Relaxed structures: R-3m RbHoS2(10-14) on F-43m SiC(110)

3 cells of RbHoS2(10-14) on 8 of SiC(110), with [20-2-1] along [001]; the film is strained by +2.0% and −2.4% in the plane and +0.4% along its normal. The learned potential PET-MAD placed the film on the substrate, for up to three pairs of terminations. DFT then relaxed up to 6 Å on each side of the interface, with the rest of the substrate held and the rest of the film rigid, and the same atoms of each slab alone.

The interface (96 C, 21 Ho, 21 Rb, 42 S and 96 Si atoms), relaxed in r2SCAN+rVV10:
276
Lattice="0 8.7007 0 -12.3046 0 0 0 0 51.2" pbc="T T F"
C -9.231 1.129 6.791
C -6.155 1.129 6.791
C -3.079 1.129 6.791
C -0.002 1.129 6.791
C -9.231 5.479 6.791
C -6.155 5.479 6.791
C -3.079 5.479 6.791
C -0.002 5.479 6.791
Si -10.77 1.952 7.028
Si -7.694 1.952 7.028
Si -4.618 1.952 7.028
Si -1.542 1.952 7.028
Si -10.77 6.303 7.028
Si -7.694 6.303 7.028
Si -4.618 6.303 7.028
Si -1.542 6.303 7.028
Si -9.23 0.003 8.26
Si -6.154 0.003 8.26
Si -3.077 0.003 8.26
Si -0.001 0.003 8.26
C -10.768 3.291 8.298
C -7.692 3.291 8.298
C -4.616 3.291 8.298
C -1.54 3.291 8.298
Si -9.23 4.353 8.26
Si -6.154 4.353 8.26
Si -3.077 4.353 8.26
Si -0.001 4.353 8.26
C -10.768 7.641 8.298
C -7.692 7.641 8.298
C -4.616 7.641 8.298
C -1.54 7.641 8.298
C -9.23 1.085 9.842
C -6.154 1.085 9.842
C -3.078 1.085 9.842
C -0.002 1.085 9.842
C -9.23 5.435 9.842
C -6.154 5.435 9.842
C -3.078 5.435 9.842
C -0.002 5.435 9.842
Si -10.768 2.173 9.868
Si -7.692 2.173 9.868
Si -4.616 2.173 9.868
Si -1.539 2.173 9.868
Si -10.768 6.523 9.868
Si -7.692 6.523 9.868
Si -4.616 6.523 9.868
Si -1.539 6.523 9.868
Si -9.229 0.003 11.383
Si -6.153 0.003 11.383
Si -3.077 0.003 11.383
Si -0.001 0.003 11.383
C -10.768 3.267 11.387
C -7.692 3.267 11.387
C -4.616 3.267 11.387
C -1.54 3.267 11.387
Si -9.229 4.353 11.383
Si -6.153 4.353 11.383
Si -3.077 4.353 11.383
Si -0.001 4.353 11.383
C -10.768 7.617 11.387
C -7.692 7.617 11.387
C -4.616 7.617 11.387
C -1.54 7.617 11.387
C -9.229 1.088 12.921
C -6.152 1.088 12.921
C -3.076 1.088 12.921
C 0 1.088 12.921
Si -10.767 2.175 12.921
Si -7.69 2.175 12.921
Si -4.614 2.175 12.921
Si -1.538 2.175 12.921
C -9.229 5.438 12.921
C -6.152 5.438 12.921
C -3.076 5.438 12.921
C 0 5.438 12.921
Si -10.767 6.526 12.921
Si -7.69 6.526 12.921
Si -4.614 6.526 12.921
Si -1.538 6.526 12.921
Si -9.229 0 14.459
Si -6.152 0 14.459
Si -3.076 0 14.459
Si 0 0 14.459
C -10.767 3.263 14.459
C -7.69 3.263 14.459
C -4.614 3.263 14.459
C -1.538 3.263 14.459
Si -9.229 4.35 14.459
Si -6.152 4.35 14.459
Si -3.076 4.35 14.459
Si 0 4.35 14.459
C -10.767 7.613 14.459
C -7.69 7.613 14.459
C -4.614 7.613 14.459
C -1.538 7.613 14.459
C -9.229 1.088 15.997
C -6.152 1.088 15.997
C -3.076 1.088 15.997
C 0 1.088 15.997
Si -10.767 2.175 15.997
Si -7.69 2.175 15.997
Si -4.614 2.175 15.997
Si -1.538 2.175 15.997
C -9.229 5.438 15.997
C -6.152 5.438 15.997
C -3.076 5.438 15.997
C 0 5.438 15.997
Si -10.767 6.526 15.997
Si -7.69 6.526 15.997
Si -4.614 6.526 15.997
Si -1.538 6.526 15.997
Si -9.229 0 17.535
Si -6.152 0 17.535
Si -3.076 0 17.535
Si 0 0 17.535
C -10.767 3.263 17.535
C -7.69 3.263 17.535
C -4.614 3.263 17.535
C -1.538 3.263 17.535
Si -9.229 4.35 17.535
Si -6.152 4.35 17.535
Si -3.076 4.35 17.535
Si 0 4.35 17.535
C -10.767 7.613 17.535
C -7.69 7.613 17.535
C -4.614 7.613 17.535
C -1.538 7.613 17.535
C -9.228 1.103 19.035
C -6.145 1.09 19.075
C -3.076 1.084 19.109
C -0.007 1.09 19.075
Si -10.779 2.179 19.057
Si -7.678 2.18 19.057
Si -4.605 2.189 19.098
Si -1.547 2.189 19.098
C -9.229 5.446 19.062
C -6.142 5.439 19.084
C -3.076 5.435 19.1
C -0.01 5.439 19.084
Si -10.779 6.518 19.063
Si -7.678 6.518 19.063
Si -4.604 6.53 19.094
Si -1.548 6.53 19.094
Si -9.228 8.678 20.509
C -10.78 3.268 20.571
C -7.677 3.268 20.571
C -4.608 3.261 20.645
C -1.544 3.261 20.646
Si -9.229 4.329 20.562
Si -6.141 4.356 20.635
Si -0.011 4.357 20.635
C -10.768 7.601 20.588
C -7.689 7.601 20.588
Si -6.141 8.686 20.595
Si -0.012 8.686 20.595
Si -3.077 0.006 20.681
Si -3.076 4.364 20.676
C -4.611 7.603 20.652
C -1.542 7.603 20.652
C -9.229 1.144 21.985
C -6.151 1.1 22.145
C -0.001 1.1 22.145
Si -10.779 2.172 22.105
Si -7.678 2.171 22.105
C -9.228 5.438 22.145
C -12.281 5.458 22.214
C -6.176 5.458 22.214
Si -10.753 6.513 22.15
Si -7.704 6.514 22.15
Si -4.631 6.525 22.239
Si -1.522 6.525 22.239
C -3.076 1.109 22.28
Si -4.616 2.213 22.257
Si -1.536 2.213 22.257
C -3.076 5.477 22.27
Si -9.228 8.584 23.225
Si -9.228 4.035 23.345
Si -12.244 8.558 23.488
Si -6.213 8.559 23.488
C -10.742 3.174 23.606
C -7.715 3.174 23.606
C -10.677 7.663 23.647
C -7.78 7.663 23.647
C -4.655 3.324 23.699
C -1.497 3.325 23.699
Si -12.219 4.226 23.673
Si -6.237 4.226 23.673
Si -3.076 4.242 23.752
C -4.671 7.663 23.763
C -1.481 7.663 23.762
Si -3.076 8.605 23.755
S -11.509 5.174 25.689
S -6.947 5.174 25.689
Ho -9.228 7.025 25.72
S -3.076 5.184 25.823
Ho -5.089 7.023 26.083
Ho -1.063 7.023 26.083
S -3.076 0.249 26.175
Rb -9.228 2.564 26.205
S -11.329 0.105 26.413
S -7.127 0.105 26.413
Rb -5.179 2.599 26.385
Rb -0.973 2.599 26.385
S -9.228 6.792 28.634
S -5.071 6.84 28.843
S -1.081 6.84 28.843
Rb -11.286 4.289 29.041
Rb -7.17 4.289 29.041
Rb -3.076 4.282 29.089
Ho -11.262 8.598 29.095
Ho -7.194 8.598 29.095
Ho -3.076 8.659 29.172
S -9.228 1.733 29.375
S -5.123 1.738 29.412
S -1.028 1.738 29.412
S -11.279 8.537 31.851
S -7.177 8.537 31.851
S -3.076 8.537 31.851
Ho -9.228 1.659 32.092
Ho -5.127 1.659 32.092
Ho -1.025 1.659 32.092
Rb -9.228 6.009 32.093
Rb -5.126 6.009 32.093
Rb -1.025 6.009 32.093
S -11.279 3.482 32.334
S -7.177 3.482 32.334
S -3.076 3.482 32.334
S -9.228 1.609 34.837
S -5.127 1.609 34.837
S -1.025 1.609 34.837
Ho -11.279 3.432 35.078
Ho -7.177 3.432 35.078
Ho -3.076 3.432 35.078
Rb -11.279 7.782 35.078
Rb -7.177 7.782 35.078
Rb -3.076 7.782 35.078
S -9.228 5.254 35.319
S -5.127 5.254 35.319
S -1.025 5.254 35.319
S -11.279 3.382 37.823
S -7.177 3.382 37.823
S -3.076 3.382 37.823
Rb -9.228 0.854 38.064
Rb -5.126 0.854 38.064
Rb -1.025 0.854 38.064
Ho -9.228 5.205 38.064
Ho -5.127 5.205 38.064
Ho -1.025 5.205 38.064
S -11.279 7.027 38.305
S -7.177 7.027 38.305
S -3.076 7.027 38.305
S -9.229 5.136 40.85
S -5.127 5.136 40.85
S -1.026 5.136 40.85
Rb -11.277 2.665 41.096
Rb -7.175 2.665 41.096
Rb -3.074 2.665 41.096
Ho -11.28 6.937 41.08
Ho -7.179 6.937 41.08
Ho -3.077 6.937 41.08
S -9.229 0.119 41.205
S -5.127 0.119 41.205
S -1.026 0.119 41.205
Ho -9.23 0.189 43.841
Ho -5.128 0.189 43.841
Ho -1.027 0.189 43.841
S -11.279 7.005 43.835
S -7.177 7.005 43.835
S -3.076 7.005 43.835
S -11.278 1.878 44.294
S -7.177 1.878 44.294
S -3.075 1.878 44.294
Rb -9.224 4.474 44.351
Rb -5.122 4.474 44.351
Rb -1.021 4.474 44.351

The strained slab of R-3m RbHoS2(10-14) alone (21 Ho, 21 Rb and 42 S atoms), relaxed in r2SCAN+rVV10:
84
Lattice="0 8.7007 0 -12.3046 0 0 0 0 32" pbc="T T F"
Rb -9.228 2.436 6.745
Rb -5.125 2.439 6.756
Rb -1.023 2.438 6.757
S -11.279 5.056 6.828
S -7.177 5.056 6.827
S -3.076 5.056 6.828
Ho -9.228 6.733 7.289
Ho -5.127 6.734 7.288
Ho -1.025 6.734 7.289
S -11.279 8.6 7.29
S -7.178 8.601 7.29
S -3.076 8.601 7.291
S -9.228 6.799 9.892
S -5.127 6.798 9.892
S -1.025 6.798 9.892
Rb -11.278 4.237 10.017
Rb -7.178 4.236 10.016
Rb -3.075 4.235 10.016
Ho -11.279 8.666 10.029
Ho -7.178 8.666 10.029
Ho -3.076 8.666 10.029
S -9.228 1.75 10.255
S -5.127 1.75 10.255
S -1.025 1.75 10.255
S -11.278 8.567 12.78
S -7.177 8.567 12.78
S -3.075 8.567 12.78
Ho -9.227 1.69 13.021
Ho -5.126 1.69 13.021
Ho -1.024 1.69 13.021
Rb -9.227 6.04 13.021
Rb -5.126 6.04 13.021
Rb -1.024 6.04 13.021
S -11.278 3.512 13.263
S -7.177 3.512 13.263
S -3.075 3.512 13.263
S -9.227 1.64 15.766
S -5.126 1.64 15.766
S -1.024 1.64 15.766
Ho -11.278 3.463 16.007
Ho -7.177 3.463 16.007
Ho -3.075 3.463 16.007
Rb -11.278 7.813 16.007
Rb -7.176 7.813 16.007
Rb -3.075 7.813 16.007
S -9.227 5.285 16.248
S -5.126 5.285 16.248
S -1.024 5.285 16.248
S -11.278 3.413 18.752
S -7.177 3.413 18.752
S -3.075 3.413 18.752
Rb -9.227 0.885 18.993
Rb -5.126 0.885 18.993
Rb -1.024 0.885 18.993
Ho -9.227 5.235 18.993
Ho -5.126 5.235 18.993
Ho -1.024 5.235 18.993
S -11.278 7.058 19.234
S -7.177 7.058 19.234
S -3.075 7.058 19.234
S -9.228 5.167 21.779
S -5.127 5.167 21.779
S -1.025 5.167 21.779
Rb -11.276 2.696 22.025
Rb -7.175 2.696 22.025
Rb -3.073 2.696 22.025
Ho -11.28 6.968 22.009
Ho -7.178 6.968 22.009
Ho -3.077 6.968 22.009
S -9.228 0.149 22.134
S -5.127 0.149 22.134
S -1.025 0.149 22.134
Ho -9.229 0.22 24.77
Ho -5.128 0.22 24.77
Ho -1.026 0.22 24.77
S -11.278 7.035 24.764
S -7.176 7.035 24.764
S -3.075 7.035 24.764
S -11.278 1.909 25.223
S -7.176 1.909 25.223
S -3.075 1.909 25.223
Rb -9.223 4.505 25.279
Rb -5.122 4.505 25.279
Rb -1.02 4.505 25.279
